Relaxed structures: amorphous Sr2Ta2O7 on GaN

The learned potential PET-MAD made the insulator by melting and quenching. DFT then relaxed each cell, the stacks only partly.

A periodic stack with two interfaces, and hydrogen caps where the channel is cut (Ga120H18N120O72Sr18Ta18), relaxed in r2SCAN:
366
Lattice="9.5674 5.5237 0 -9.5674 5.5237 0 0 0 46.5147" pbc="T T T"
Ga -4.732 2.782 0.018
Ga -0.028 5.564 0.032
Ga -1.546 8.373 0.01
Ga -3.167 5.539 0.064
Ga -0.02 11.033 0.35
N 0.008 1.847 0.643
N -7.957 4.611 0.614
N -4.775 4.626 0.643
N 1.579 4.607 0.563
N 4.765 4.643 0.649
N -6.368 7.369 0.609
N -3.155 7.408 0.584
N 3.201 7.38 0.565
N -3.169 1.829 0.655
N -1.581 4.602 0.659
N 7.921 4.653 0.714
N 0.012 7.388 0.683
Ga 1.597 4.602 2.549
Ga -6.379 7.363 2.55
Ga 0.003 1.866 2.613
Ga -7.947 4.594 2.602
Ga -4.788 4.608 2.583
Ga -1.592 4.604 2.601
Ga 4.778 4.61 2.583
Ga -3.188 7.374 2.571
Ga 0.004 7.367 2.603
Ga 3.193 7.362 2.553
Ga 6.381 7.36 2.588
Ga 7.947 4.603 2.653
N 0 0 3.237
N -4.784 2.762 3.237
N -1.595 2.762 3.237
N 1.595 2.762 3.237
N 4.784 2.762 3.237
N -6.378 5.524 3.237
N -3.189 5.524 3.237
N 0 5.524 3.237
N 3.189 5.524 3.237
N 6.378 5.524 3.237
N -1.595 8.286 3.237
N 1.595 8.286 3.237
Ga 0 0 5.194
Ga -4.784 2.762 5.194
Ga -1.595 2.762 5.194
Ga 1.595 2.762 5.194
Ga 4.784 2.762 5.194
Ga -6.378 5.524 5.194
Ga -3.189 5.524 5.194
Ga 0 5.524 5.194
Ga 3.189 5.524 5.194
Ga 6.378 5.524 5.194
Ga -1.595 8.286 5.194
Ga 1.595 8.286 5.194
N -3.189 1.841 5.835
N 0 1.841 5.835
N 3.189 1.841 5.835
N -7.973 4.603 5.835
N -4.784 4.603 5.835
N -1.595 4.603 5.835
N 1.595 4.603 5.835
N 4.784 4.603 5.835
N 7.973 4.603 5.835
N -3.189 7.365 5.835
N 0 7.365 5.835
N 3.189 7.365 5.835
Ga -3.189 1.841 7.792
Ga 0 1.841 7.792
Ga 3.189 1.841 7.792
Ga -7.973 4.603 7.792
Ga -4.784 4.603 7.792
Ga -1.595 4.603 7.792
Ga 1.595 4.603 7.792
Ga 4.784 4.603 7.792
Ga 7.973 4.603 7.792
Ga -3.189 7.365 7.792
Ga 0 7.365 7.792
Ga 3.189 7.365 7.792
N 0 0 8.432
N -4.784 2.762 8.432
N -1.595 2.762 8.432
N 1.595 2.762 8.432
N 4.784 2.762 8.432
N -6.378 5.524 8.432
N -3.189 5.524 8.432
N 0 5.524 8.432
N 3.189 5.524 8.432
N 6.378 5.524 8.432
N -1.595 8.286 8.432
N 1.595 8.286 8.432
Ga 0 0 10.389
Ga -4.784 2.762 10.389
Ga -1.595 2.762 10.389
Ga 1.595 2.762 10.389
Ga 4.784 2.762 10.389
Ga -6.378 5.524 10.389
Ga -3.189 5.524 10.389
Ga 0 5.524 10.389
Ga 3.189 5.524 10.389
Ga 6.378 5.524 10.389
Ga -1.595 8.286 10.389
Ga 1.595 8.286 10.389
N -3.189 1.841 11.029
N 0 1.841 11.029
N 3.189 1.841 11.029
N -7.973 4.603 11.029
N -4.784 4.603 11.029
N -1.595 4.603 11.029
N 1.595 4.603 11.029
N 4.784 4.603 11.029
N 7.973 4.603 11.029
N -3.189 7.365 11.029
N 0 7.365 11.029
N 3.189 7.365 11.029
H -3.189 1.841 12.049
H 0 1.841 12.049
H 3.189 1.841 12.049
H -7.973 4.603 12.049
H -1.595 4.603 12.049
H 4.784 4.603 12.049
H -3.189 7.365 12.049
H 0 7.365 12.049
H 3.189 7.365 12.049
H -3.189 1.841 16.009
H 0 1.841 16.009
H 3.189 1.841 16.009
H -7.973 4.603 16.009
H -1.595 4.603 16.009
H 4.784 4.603 16.009
H -3.189 7.365 16.009
H 0 7.365 16.009
H 3.189 7.365 16.009
N -3.189 1.841 17.029
N 0 1.841 17.029
N 3.189 1.841 17.029
N -7.973 4.603 17.029
N -4.784 4.603 17.029
N -1.595 4.603 17.029
N 1.595 4.603 17.029
N 4.784 4.603 17.029
N 7.973 4.603 17.029
N -3.189 7.365 17.029
N 0 7.365 17.029
N 3.189 7.365 17.029
Ga 0 0 17.669
Ga -4.784 2.762 17.669
Ga -1.595 2.762 17.669
Ga 1.595 2.762 17.669
Ga 4.784 2.762 17.669
Ga -6.378 5.524 17.669
Ga -3.189 5.524 17.669
Ga 0 5.524 17.669
Ga 3.189 5.524 17.669
Ga 6.378 5.524 17.669
Ga -1.595 8.286 17.669
Ga 1.595 8.286 17.669
N 0 0 19.626
N -4.784 2.762 19.626
N -1.595 2.762 19.626
N 1.595 2.762 19.626
N 4.784 2.762 19.626
N -6.378 5.524 19.626
N -3.189 5.524 19.626
N 0 5.524 19.626
N 3.189 5.524 19.626
N 6.378 5.524 19.626
N -1.595 8.286 19.626
N 1.595 8.286 19.626
Ga -3.189 1.841 20.266
Ga 0 1.841 20.266
Ga 3.189 1.841 20.266
Ga -7.973 4.603 20.266
Ga -4.784 4.603 20.266
Ga -1.595 4.603 20.266
Ga 1.595 4.603 20.266
Ga 4.784 4.603 20.266
Ga 7.973 4.603 20.266
Ga -3.189 7.365 20.266
Ga 0 7.365 20.266
Ga 3.189 7.365 20.266
N -3.189 1.841 22.223
N 0 1.841 22.223
N 3.189 1.841 22.223
N -7.973 4.603 22.223
N -4.784 4.603 22.223
N -1.595 4.603 22.223
N 1.595 4.603 22.223
N 4.784 4.603 22.223
N 7.973 4.603 22.223
N -3.189 7.365 22.223
N 0 7.365 22.223
N 3.189 7.365 22.223
Ga 0 0 22.863
Ga -4.784 2.762 22.863
Ga -1.595 2.762 22.863
Ga 1.595 2.762 22.863
Ga 4.784 2.762 22.863
Ga -6.378 5.524 22.863
Ga -3.189 5.524 22.863
Ga 0 5.524 22.863
Ga 3.189 5.524 22.863
Ga 6.378 5.524 22.863
Ga -1.595 8.286 22.863
Ga 1.595 8.286 22.863
N 0 0 24.82
N -4.784 2.762 24.82
N -1.595 2.762 24.82
N 1.595 2.762 24.82
N 4.784 2.762 24.82
N -6.378 5.524 24.82
N -3.189 5.524 24.82
N 0 5.524 24.82
N 3.189 5.524 24.82
N 6.378 5.524 24.82
N -1.595 8.286 24.82
N 1.595 8.286 24.82
Ga -4.786 4.604 25.446
Ga -0.002 1.833 25.473
Ga -1.597 4.593 25.478
Ga 1.584 4.595 25.473
Ga 4.797 4.596 25.475
Ga 7.975 4.611 25.47
Ga -6.374 7.365 25.485
Ga -3.195 7.383 25.454
Ga 0.003 7.361 25.48
Ga 3.188 7.373 25.461
Ga 6.384 7.358 25.482
Ga 1.587 10.118 25.496
N -0.005 1.799 27.406
N -4.786 4.607 27.373
N -1.627 4.573 27.448
N 1.559 4.572 27.437
N 4.803 4.584 27.421
N 7.983 4.612 27.403
N -6.376 7.345 27.448
N -0.002 7.332 27.441
N 6.387 7.339 27.439
N -3.202 7.426 27.389
N 3.2 7.373 27.409
N 1.574 10.075 27.479
Ga -4.762 2.763 28.005
Ga 3.196 5.502 27.951
Ga -3.202 5.588 27.967
Ga -1.592 8.293 28.017
Ga -1.586 2.717 28.107
Ga 1.582 2.721 28.07
Ga 4.765 2.761 28.137
Ga -6.394 5.497 28.051
Ga -0.041 5.494 28.084
Ga 6.388 5.502 28.114
Ga 1.597 8.221 28.135
Ga -0.009 11.019 28.101
O -3.499 5.99 29.747
O -4.544 3.006 29.85
O 3.172 5.514 29.752
O -1.552 8.538 29.833
O 1.376 2.397 29.869
O -1.349 2.469 29.93
O -6.28 5.208 29.875
O -0.252 5.438 29.936
O 6.576 5.451 29.948
O 4.518 2.903 29.977
O 1.65 7.882 29.98
O -0.065 10.954 30.034
Ta -4.587 4.738 30.634
Ta 0.057 1.767 31.034
Ta -1.683 9.943 31.032
Ta 2.263 6.436 31.099
O -2.702 4.279 31.51
Ta -0.999 5.023 31.61
Ta 4.478 3.473 31.732
Sr 5.987 7.28 31.787
Sr 1.88 9.672 31.845
O 8.222 6.196 32.079
O 3.357 7.459 32.106
O -0.154 3.436 32.227
O 6.231 4.057 32.159
O 3.248 4.787 32.19
O 1.475 1.092 32.313
O 0.764 6.173 32.318
O -5.222 4.725 32.362
O -0.661 9.039 32.44
O -5.506 7.634 32.913
O -1.611 6.166 33.057
Ta -0.234 7.45 33.971
Ta 2.226 1.616 34.055
O 5.469 6.362 34.105
O 1.377 8.419 34.127
Sr -3.888 5.561 34.205
Sr 8.078 5.147 34.306
O -2.801 3.261 34.364
Sr 2.894 6.068 34.423
O 0.555 1.195 34.844
O 2.235 3.344 34.767
Sr -0.312 3.654 34.777
O -6.276 6.044 35.115
O 0.32 6.049 35.148
O -1.435 8.342 35.075
Ta 5.9 7.555 35.457
O 4.266 8.184 35.988
Sr 2.199 9.604 36.266
O 6.679 5.863 36.379
O -2.999 5.15 36.768
O 2.613 5.521 36.922
O -2.238 2.603 36.966
O 0.755 7.87 37.022
O 0.125 4.195 37.197
Sr 2.653 3.122 37.26
Ta 0.955 6.125 37.513
Sr -1.496 8.429 37.564
O -0.456 10.73 37.644
Ta -1.755 4.389 37.825
Ta 7.73 6.359 37.942
O -1.018 6.125 38.304
O -6.269 6.787 38.943
O 2.029 9.567 38.93
O -0.744 2.104 38.995
O 3.882 3.814 39.274
O 6.708 5.672 39.325
O 1.515 6.523 39.314
O -2.388 4.034 39.637
Sr -8.416 6.099 39.782
O -0.571 8.446 39.886
Sr -4.995 4.544 39.961
Sr 4.168 6.02 39.954
Ta 1.396 8.405 40.24
Ta -5.502 7.827 40.371
O -3.912 6.849 40.479
O 3.268 8.117 40.723
Ta -0.999 2.873 40.821
O 0.637 3.609 40.834
Sr -1.4 6.294 40.752
Sr -1.786 9.903 41.404
O -0.75 1.207 41.612
O -6.714 6.998 41.598
O 1.05 9.769 41.577
O 4.751 3.517 42.053
O 0.892 6.996 42.197
O -1.595 3.981 42.304
O 4.796 6.146 42.345
O -4.263 4.212 42.357
O -1.706 7.704 42.667
Sr 3.383 8.127 43.107
Sr 1.1 4.385 43.171
Sr -4.638 6.709 43.235
Sr -8.268 6.082 43.328
Ta 4.796 4.764 43.613
Ta -0.149 7.522 43.736
Ta -3.028 3.806 43.755
O 3.226 5.4 44.538
O 1.429 2.595 44.601
O 6.267 5.367 44.622
O -6.342 5.454 44.572
O 1.523 8.203 44.624
O -4.388 2.837 44.716
O -1.647 2.826 44.686
O 4.782 3.04 44.697
O -3.091 5.409 44.699
O -0.203 5.879 44.677
O -0.95 8.908 44.871
Ga 1.613 2.735 46.373
Ga -6.344 5.542 46.363
Ga 3.178 5.522 46.447
Ga -1.585 2.753 46.503
Ga 4.773 2.806 46.499
Ga 6.355 5.539 46.475
Ga 1.581 8.3 46.456

A periodic stack with two interfaces, and hydrogen caps where the channel is cut (Ga120H18N120O72Sr18Ta18), relaxed in r2SCAN:
366
Lattice="9.5674 5.5237 0 -9.5674 5.5237 0 0 0 47.7296" pbc="T T T"
Ga 0.01 5.496 0.006
Ga -4.731 2.773 0.068
Ga 1.606 2.778 0.102
Ga -6.429 5.553 0.097
Ga -3.164 5.545 0.372
N -1.604 10.099 0.545
N 0.005 1.82 0.646
N 1.621 4.623 0.648
N 4.784 4.597 0.568
N 0.019 7.329 0.63
N 6.399 7.343 0.618
N -3.18 7.389 0.643
N 3.198 1.864 0.683
N -4.791 4.633 0.653
N -1.591 4.571 0.668
N 3.211 7.434 0.677
N 1.574 10.095 0.659
Ga 4.789 4.604 2.525
Ga 7.966 4.602 2.52
Ga -0.001 1.831 2.586
Ga 3.198 1.855 2.602
Ga -4.801 4.597 2.64
Ga -1.574 4.586 2.631
Ga 1.606 4.61 2.593
Ga 6.386 7.349 2.566
Ga -3.189 7.402 2.605
Ga 0.002 7.366 2.569
Ga 3.184 7.373 2.599
Ga 1.58 10.117 2.593
N 0 0 3.237
N -4.784 2.762 3.237
N -1.595 2.762 3.237
N 1.595 2.762 3.237
N 4.784 2.762 3.237
N -6.378 5.524 3.237
N -3.189 5.524 3.237
N 0 5.524 3.237
N 3.189 5.524 3.237
N 6.378 5.524 3.237
N -1.595 8.286 3.237
N 1.595 8.286 3.237
Ga 0 0 5.194
Ga -4.784 2.762 5.194
Ga -1.595 2.762 5.194
Ga 1.595 2.762 5.194
Ga 4.784 2.762 5.194
Ga -6.378 5.524 5.194
Ga -3.189 5.524 5.194
Ga 0 5.524 5.194
Ga 3.189 5.524 5.194
Ga 6.378 5.524 5.194
Ga -1.595 8.286 5.194
Ga 1.595 8.286 5.194
N -3.189 1.841 5.835
N 0 1.841 5.835
N 3.189 1.841 5.835
N -7.973 4.603 5.835
N -4.784 4.603 5.835
N -1.595 4.603 5.835
N 1.595 4.603 5.835
N 4.784 4.603 5.835
N 7.973 4.603 5.835
N -3.189 7.365 5.835
N 0 7.365 5.835
N 3.189 7.365 5.835
Ga -3.189 1.841 7.792
Ga 0 1.841 7.792
Ga 3.189 1.841 7.792
Ga -7.973 4.603 7.792
Ga -4.784 4.603 7.792
Ga -1.595 4.603 7.792
Ga 1.595 4.603 7.792
Ga 4.784 4.603 7.792
Ga 7.973 4.603 7.792
Ga -3.189 7.365 7.792
Ga 0 7.365 7.792
Ga 3.189 7.365 7.792
N 0 0 8.432
N -4.784 2.762 8.432
N -1.595 2.762 8.432
N 1.595 2.762 8.432
N 4.784 2.762 8.432
N -6.378 5.524 8.432
N -3.189 5.524 8.432
N 0 5.524 8.432
N 3.189 5.524 8.432
N 6.378 5.524 8.432
N -1.595 8.286 8.432
N 1.595 8.286 8.432
Ga 0 0 10.389
Ga -4.784 2.762 10.389
Ga -1.595 2.762 10.389
Ga 1.595 2.762 10.389
Ga 4.784 2.762 10.389
Ga -6.378 5.524 10.389
Ga -3.189 5.524 10.389
Ga 0 5.524 10.389
Ga 3.189 5.524 10.389
Ga 6.378 5.524 10.389
Ga -1.595 8.286 10.389
Ga 1.595 8.286 10.389
N -3.189 1.841 11.029
N 0 1.841 11.029
N 3.189 1.841 11.029
N -7.973 4.603 11.029
N -4.784 4.603 11.029
N -1.595 4.603 11.029
N 1.595 4.603 11.029
N 4.784 4.603 11.029
N 7.973 4.603 11.029
N -3.189 7.365 11.029
N 0 7.365 11.029
N 3.189 7.365 11.029
H -3.189 1.841 12.049
H 0 1.841 12.049
H 3.189 1.841 12.049
H -7.973 4.603 12.049
H -1.595 4.603 12.049
H 4.784 4.603 12.049
H -3.189 7.365 12.049
H 0 7.365 12.049
H 3.189 7.365 12.049
H -3.189 1.841 16.009
H 0 1.841 16.009
H 3.189 1.841 16.009
H -7.973 4.603 16.009
H -1.595 4.603 16.009
H 4.784 4.603 16.009
H -3.189 7.365 16.009
H 0 7.365 16.009
H 3.189 7.365 16.009
N -3.189 1.841 17.029
N 0 1.841 17.029
N 3.189 1.841 17.029
N -7.973 4.603 17.029
N -4.784 4.603 17.029
N -1.595 4.603 17.029
N 1.595 4.603 17.029
N 4.784 4.603 17.029
N 7.973 4.603 17.029
N -3.189 7.365 17.029
N 0 7.365 17.029
N 3.189 7.365 17.029
Ga 0 0 17.669
Ga -4.784 2.762 17.669
Ga -1.595 2.762 17.669
Ga 1.595 2.762 17.669
Ga 4.784 2.762 17.669
Ga -6.378 5.524 17.669
Ga -3.189 5.524 17.669
Ga 0 5.524 17.669
Ga 3.189 5.524 17.669
Ga 6.378 5.524 17.669
Ga -1.595 8.286 17.669
Ga 1.595 8.286 17.669
N 0 0 19.626
N -4.784 2.762 19.626
N -1.595 2.762 19.626
N 1.595 2.762 19.626
N 4.784 2.762 19.626
N -6.378 5.524 19.626
N -3.189 5.524 19.626
N 0 5.524 19.626
N 3.189 5.524 19.626
N 6.378 5.524 19.626
N -1.595 8.286 19.626
N 1.595 8.286 19.626
Ga -3.189 1.841 20.266
Ga 0 1.841 20.266
Ga 3.189 1.841 20.266
Ga -7.973 4.603 20.266
Ga -4.784 4.603 20.266
Ga -1.595 4.603 20.266
Ga 1.595 4.603 20.266
Ga 4.784 4.603 20.266
Ga 7.973 4.603 20.266
Ga -3.189 7.365 20.266
Ga 0 7.365 20.266
Ga 3.189 7.365 20.266
N -3.189 1.841 22.223
N 0 1.841 22.223
N 3.189 1.841 22.223
N -7.973 4.603 22.223
N -4.784 4.603 22.223
N -1.595 4.603 22.223
N 1.595 4.603 22.223
N 4.784 4.603 22.223
N 7.973 4.603 22.223
N -3.189 7.365 22.223
N 0 7.365 22.223
N 3.189 7.365 22.223
Ga 0 0 22.863
Ga -4.784 2.762 22.863
Ga -1.595 2.762 22.863
Ga 1.595 2.762 22.863
Ga 4.784 2.762 22.863
Ga -6.378 5.524 22.863
Ga -3.189 5.524 22.863
Ga 0 5.524 22.863
Ga 3.189 5.524 22.863
Ga 6.378 5.524 22.863
Ga -1.595 8.286 22.863
Ga 1.595 8.286 22.863
N 0 0 24.82
N -4.784 2.762 24.82
N -1.595 2.762 24.82
N 1.595 2.762 24.82
N 4.784 2.762 24.82
N -6.378 5.524 24.82
N -3.189 5.524 24.82
N 0 5.524 24.82
N 3.189 5.524 24.82
N 6.378 5.524 24.82
N -1.595 8.286 24.82
N 1.595 8.286 24.82
Ga -0.002 1.888 25.411
Ga 7.932 4.587 25.42
Ga 1.628 10.103 25.413
Ga -3.189 1.841 25.465
Ga 3.192 1.843 25.452
Ga -4.773 4.594 25.468
Ga -1.592 4.613 25.461
Ga 1.601 4.614 25.518
Ga 4.78 4.603 25.529
Ga -3.206 7.362 25.475
Ga -0.002 7.359 25.463
Ga 3.187 7.362 25.537
N -3.167 1.845 27.385
N -0.017 1.878 27.395
N -4.771 4.585 27.408
N -1.588 4.621 27.383
N 7.951 4.606 27.403
N -6.399 7.337 27.363
N -3.234 7.366 27.419
N -0.036 7.359 27.39
N 1.598 10.109 27.401
Ga -0.002 0.017 27.537
N 1.597 4.603 27.495
N 4.807 4.601 27.498
N 3.153 7.396 27.523
Ga -1.62 2.805 28.042
Ga -6.348 5.505 28.008
Ga -3.193 5.526 28.039
Ga -1.639 8.262 28.02
Ga 1.618 2.75 28.068
Ga -4.743 2.755 28.105
Ga -0.012 5.535 28.095
Ga 6.38 5.578 28.145
Ga -4.836 8.253 28.119
Ga 1.499 8.277 28.122
Ga 3.203 5.52 28.27
O 1.6 2.289 29.845
O -6.383 5.359 29.85
O -1.69 8.386 29.836
O -4.392 2.616 29.88
O -1.523 3.008 29.89
O -3.019 5.42 29.852
O -0.251 5.706 29.926
O -5.188 7.999 29.898
O 1.026 8.404 29.938
O 3.352 5.548 30.038
O 6.73 5.803 29.953
Sr 9.235 5.348 30.744
Ta -1.712 4.688 30.936
Ta -6.648 6.918 30.858
Ta -0.457 7.668 31.107
Ta -3.076 1.892 31.218
Sr 3.112 7.742 31.166
Sr 4.919 4.349 31.378
O -7.979 6.243 31.972
O -1.537 1.26 32.083
O -2.944 3.715 32.054
O -1.582 6.344 32.052
O 5.18 6.704 32.306
O 1.044 6.901 32.312
O -0.752 9.038 32.29
O -5.682 7.605 32.499
O -0.313 4.146 32.597
O -6.24 3.646 33.021
Ta 0.252 5.69 33.521
Sr 0.219 1.805 33.599
O 4.587 4.296 33.949
Ta 4.266 2.53 34.335
Sr -3.163 5.247 34.288
Ta -6.718 4.228 34.66
O 1.611 5.127 34.682
O -0.934 6.465 34.657
Sr 4.915 6.651 34.799
O -3.581 7.652 34.797
O -5.666 5.794 34.941
Sr -1.405 9.162 34.876
O 1.076 10.283 34.941
O 7.762 6.231 35.002
O -2.968 3.142 35.464
O 2.822 2.754 35.625
O 3.279 8.292 35.742
O -0.04 3.036 35.806
Ta -1.644 2.082 36.212
Ta 1.805 4.323 36.492
O 3.379 5.154 36.984
Sr -7.56 6.426 37.102
O -0.36 0.69 37.409
O 6.919 4.27 37.425
O 0.691 5.595 37.489
O -2.659 1.634 37.802
Sr 2.589 7.485 38.013
O 1.462 3.239 38.08
O -6.603 4.388 38.255
O -5.268 6.864 38.361
Ta 7.997 5.286 38.492
Sr 4.766 3.655 38.626
O -3.464 4.193 38.932
Ta -5.125 5.146 39.042
Ta 0.256 4.56 39.17
O -0.355 9.581 39.29
O 4.586 7.416 39.468
Ta -3.209 2.315 39.69
O -1.054 3.35 39.73
O -0.757 6.185 39.881
O 7.157 6.049 40.037
O -2.548 8.399 40.211
O 1.455 7.84 40.303
O 1.522 4.661 40.413
Ta -0.368 8.002 40.446
O -5.321 5.126 40.85
O 4.265 3.254 41.14
Sr -2.483 5.078 41.404
O -3.365 2.79 41.5
Sr 3.544 8.326 41.624
Ta -3.583 8.553 41.773
Sr 1.854 2.803 41.904
O -0.616 8.195 42.267
O -3.469 6.951 42.686
O 6.25 4.453 42.931
O -1.579 4.368 43.574
O -6.865 6.816 43.565
O 4.086 6.859 43.584
O 1.289 4.408 43.666
O 0.061 1.878 43.808
O -6.358 3.811 43.817
Sr -2.947 1.887 44.033
Sr 0.086 6.874 44.335
Sr 4.161 4.475 44.489
Sr -4.806 5.947 44.461
Ta -0.197 3.713 44.632
Sr -1.549 9.831 44.554
Ta 1.532 1.092 44.994
Ta 3.413 7.91 44.999
O 6.359 5.565 45.713
O -9.388 5.471 45.826
O -1.434 7.925 45.831
O -4.792 8.04 45.802
O 1.655 8.173 45.827
O 1.486 2.716 45.948
O -1.485 2.766 45.873
O -4.642 3.04 45.926
O -0.07 5.143 45.95
O -6.669 5.731 46.025
O 3.25 6.058 45.962
Ga 6.361 5.514 47.528
Ga -1.567 8.225 47.599
Ga -4.791 8.266 47.578
Ga -1.584 2.725 47.678
Ga 3.204 5.595 47.721
Ga 1.584 8.269 47.695
Ga 0.002 11.02 47.696
